Relaxed structures from a DFT study of WSi2 (I4/mmm); C11b structure, in tension along [110]

They can include metastable forms, forms that only their symmetry keeps from distorting, and reference structures, such as a clean host or a free molecule. Many lattices were held, and may come from another functional.

The crystal (WSi2), relaxed in r2SCAN with its tensile strain held at 1% and its other strains free:
{"group": "Fmmm", "cell": {"a": 4.536, "b": 4.586, "c": 7.789}, "sites": [["Si", "8i", 0, 0, 0.335], ["W", "4a", 0, 0, 0]]}

The crystal (WSi2), relaxed in r2SCAN with its tensile strain held at 2.5% and its other strains free:
{"group": "Fmmm", "cell": {"a": 4.529, "b": 4.654, "c": 7.774}, "sites": [["Si", "8i", 0, 0, 0.3351], ["W", "4a", 0, 0, 0]]}

The crystal (WSi2), relaxed in r2SCAN with its tensile strain held at 5% and its other strains free:
{"group": "Fmmm", "cell": {"a": 4.517, "b": 4.768, "c": 7.755}, "sites": [["Si", "8i", 0, 0, 0.3352], ["W", "4a", 0, 0, 0]]}

The crystal (WSi2), relaxed in r2SCAN with its tensile strain held at 7.5% and its other strains free:
{"group": "Fmmm", "cell": {"a": 4.506, "b": 4.881, "c": 7.739}, "sites": [["Si", "8i", 0, 0, 0.3352], ["W", "4a", 0, 0, 0]]}

The crystal (WSi2), relaxed in r2SCAN with its tensile strain held at 10% and its other strains free:
{"group": "Fmmm", "cell": {"a": 4.494, "b": 4.995, "c": 7.725}, "sites": [["Si", "8i", 0, 0, 0.3352], ["W", "4a", 0, 0, 0]]}

The crystal (WSi2), relaxed in r2SCAN with its tensile strain held at 12.5% and its other strains free:
{"group": "Fmmm", "cell": {"a": 4.485, "b": 5.108, "c": 7.714}, "sites": [["Si", "8i", 0, 0, 0.3353], ["W", "4a", 0, 0, 0]]}

The crystal (WSi2), relaxed in r2SCAN with its tensile strain held at 15% and its other strains free:
{"group": "Fmmm", "cell": {"a": 4.474, "b": 5.222, "c": 7.708}, "sites": [["Si", "8i", 0, 0, 0.3353], ["W", "4a", 0, 0, 0]]}

The crystal (WSi2), relaxed in r2SCAN with its tensile strain held at 17.5% and its other strains free:
{"group": "Fmmm", "cell": {"a": 4.466, "b": 5.335, "c": 7.703}, "sites": [["Si", "8i", 0, 0, 0.3351], ["W", "4a", 0, 0, 0]]}

The crystal (WSi2), relaxed in r2SCAN with its tensile strain held at 20% and its other strains free:
{"group": "Fmmm", "cell": {"a": 4.452, "b": 5.449, "c": 7.702}, "sites": [["Si", "8i", 0, 0, 0.335], ["W", "4a", 0, 0, 0]]}

The crystal (WSi2), relaxed in r2SCAN with its tensile strain held at 25% and its other strains free:
{"group": "Fmmm", "cell": {"a": 4.437, "b": 5.676, "c": 7.698}, "sites": [["Si", "8i", 0, 0, 0.3347], ["W", "4a", 0, 0, 0]]}

The crystal (WSi2), relaxed in r2SCAN with its tensile strain held at 27.5% and its other strains free:
{"group": "Fmmm", "cell": {"a": 4.43, "b": 5.789, "c": 7.694}, "sites": [["Si", "8i", 0, 0, 0.3345], ["W", "4a", 0, 0, 0]]}

The crystal (WSi2), relaxed in r2SCAN with its tensile strain held at 22.5% and its other strains free:
{"group": "Fmmm", "cell": {"a": 4.444, "b": 5.562, "c": 7.699}, "sites": [["Si", "8i", 0, 0, 0.3348], ["W", "4a", 0, 0, 0]]}

The crystal (WSi2), relaxed in PBEsol with its tensile strain held at 1% and its other strains free:
{"group": "Fmmm", "cell": {"a": 4.525, "b": 4.576, "c": 7.805}, "sites": [["Si", "8i", 0, 0, 0.3346], ["W", "4a", 0, 0, 0]]}

The crystal (WSi2), relaxed in PBEsol with its tensile strain held at 2.5% and its other strains free:
{"group": "Fmmm", "cell": {"a": 4.518, "b": 4.644, "c": 7.789}, "sites": [["Si", "8i", 0, 0, 0.3347], ["W", "4a", 0, 0, 0]]}

The crystal (WSi2), relaxed in PBEsol with its tensile strain held at 5% and its other strains free:
{"group": "Fmmm", "cell": {"a": 4.505, "b": 4.757, "c": 7.769}, "sites": [["Si", "8i", 0, 0, 0.3348], ["W", "4a", 0, 0, 0]]}

The crystal (WSi2), relaxed in PBEsol with its tensile strain held at 7.5% and its other strains free:
{"group": "Fmmm", "cell": {"a": 4.494, "b": 4.87, "c": 7.752}, "sites": [["Si", "8i", 0, 0, 0.3348], ["W", "4a", 0, 0, 0]]}

The crystal (WSi2), relaxed in PBEsol with its tensile strain held at 10% and its other strains free:
{"group": "Fmmm", "cell": {"a": 4.482, "b": 4.983, "c": 7.738}, "sites": [["Si", "8i", 0, 0, 0.3348], ["W", "4a", 0, 0, 0]]}

The crystal (WSi2), relaxed in PBEsol with its tensile strain held at 12.5% and its other strains free:
{"group": "Fmmm", "cell": {"a": 4.472, "b": 5.097, "c": 7.727}, "sites": [["Si", "8i", 0, 0, 0.3348], ["W", "4a", 0, 0, 0]]}

The crystal (WSi2), relaxed in PBEsol with its tensile strain held at 15% and its other strains free:
{"group": "Fmmm", "cell": {"a": 4.46, "b": 5.21, "c": 7.721}, "sites": [["Si", "8i", 0, 0, 0.3348], ["W", "4a", 0, 0, 0]]}

The crystal (WSi2), relaxed in PBEsol with its tensile strain held at 17.5% and its other strains free:
{"group": "Fmmm", "cell": {"a": 4.452, "b": 5.323, "c": 7.716}, "sites": [["Si", "8i", 0, 0, 0.3347], ["W", "4a", 0, 0, 0]]}

The crystal (WSi2), relaxed in PBEsol with its tensile strain held at 20% and its other strains free:
{"group": "Fmmm", "cell": {"a": 4.437, "b": 5.436, "c": 7.716}, "sites": [["Si", "8i", 0, 0, 0.3345], ["W", "4a", 0, 0, 0]]}

The crystal (WSi2), relaxed in PBEsol with its tensile strain held at 25% and its other strains free:
{"group": "Fmmm", "cell": {"a": 4.416, "b": 5.663, "c": 7.714}, "sites": [["Si", "8i", 0, 0, 0.3342], ["W", "4a", 0, 0, 0]]}

The crystal (WSi2), relaxed in PBEsol with its tensile strain held at 27.5% and its other strains free:
{"group": "Fmmm", "cell": {"a": 4.409, "b": 5.776, "c": 7.71}, "sites": [["Si", "8i", 0, 0, 0.334], ["W", "4a", 0, 0, 0]]}

The crystal (WSi2), relaxed in PBEsol with its tensile strain held at 30% and its other strains free:
{"group": "Fmmm", "cell": {"a": 4.396, "b": 5.889, "c": 7.709}, "sites": [["Si", "8i", 0, 0, 0.3338], ["W", "4a", 0, 0, 0]]}

The crystal (WSi2), relaxed in PBEsol with its tensile strain held at 22.5% and its other strains free:
{"group": "Fmmm", "cell": {"a": 4.429, "b": 5.55, "c": 7.713}, "sites": [["Si", "8i", 0, 0, 0.3343], ["W", "4a", 0, 0, 0]]}

The crystal (WSi2), relaxed in RPBE with its tensile strain held at 1% and its other strains free:
{"group": "Fmmm", "cell": {"a": 4.578, "b": 4.629, "c": 7.879}, "sites": [["Si", "8i", 0, 0, 0.3346], ["W", "4a", 0, 0, 0]]}

The crystal (WSi2), relaxed in RPBE with its tensile strain held at 2.5% and its other strains free:
{"group": "Fmmm", "cell": {"a": 4.571, "b": 4.698, "c": 7.864}, "sites": [["Si", "8i", 0, 0, 0.3347], ["W", "4a", 0, 0, 0]]}

The crystal (WSi2), relaxed in RPBE with its tensile strain held at 5% and its other strains free:
{"group": "Fmmm", "cell": {"a": 4.558, "b": 4.812, "c": 7.844}, "sites": [["Si", "8i", 0, 0, 0.3348], ["W", "4a", 0, 0, 0]]}

The crystal (WSi2), relaxed in RPBE with its tensile strain held at 7.5% and its other strains free:
{"group": "Fmmm", "cell": {"a": 4.545, "b": 4.927, "c": 7.828}, "sites": [["Si", "8i", 0, 0, 0.3349], ["W", "4a", 0, 0, 0]]}

The crystal (WSi2), relaxed in RPBE with its tensile strain held at 10% and its other strains free:
{"group": "Fmmm", "cell": {"a": 4.534, "b": 5.042, "c": 7.813}, "sites": [["Si", "8i", 0, 0, 0.3349], ["W", "4a", 0, 0, 0]]}

The crystal (WSi2), relaxed in RPBE with its tensile strain held at 12.5% and its other strains free:
{"group": "Fmmm", "cell": {"a": 4.523, "b": 5.156, "c": 7.804}, "sites": [["Si", "8i", 0, 0, 0.3349], ["W", "4a", 0, 0, 0]]}

The crystal (WSi2), relaxed in RPBE with its tensile strain held at 15% and its other strains free:
{"group": "Fmmm", "cell": {"a": 4.513, "b": 5.271, "c": 7.797}, "sites": [["Si", "8i", 0, 0, 0.3349], ["W", "4a", 0, 0, 0]]}

The crystal (WSi2), relaxed in RPBE with its tensile strain held at 17.5% and its other strains free:
{"group": "Fmmm", "cell": {"a": 4.502, "b": 5.385, "c": 7.794}, "sites": [["Si", "8i", 0, 0, 0.3348], ["W", "4a", 0, 0, 0]]}

The crystal (WSi2), relaxed in RPBE with its tensile strain held at 20% and its other strains free:
{"group": "Fmmm", "cell": {"a": 4.491, "b": 5.5, "c": 7.793}, "sites": [["Si", "8i", 0, 0, 0.3346], ["W", "4a", 0, 0, 0]]}

The crystal (WSi2), relaxed in RPBE with its tensile strain held at 25% and its other strains free:
{"group": "Fmmm", "cell": {"a": 4.472, "b": 5.729, "c": 7.791}, "sites": [["Si", "8i", 0, 0, 0.3343], ["W", "4a", 0, 0, 0]]}

The crystal (WSi2), relaxed in RPBE with its tensile strain held at 27.5% and its other strains free:
{"group": "Fmmm", "cell": {"a": 4.464, "b": 5.844, "c": 7.788}, "sites": [["Si", "8i", 0, 0, 0.3342], ["W", "4a", 0, 0, 0]]}

The crystal (WSi2), relaxed in RPBE with its tensile strain held at 22.5% and its other strains free:
{"group": "Fmmm", "cell": {"a": 4.482, "b": 5.615, "c": 7.791}, "sites": [["Si", "8i", 0, 0, 0.3345], ["W", "4a", 0, 0, 0]]}
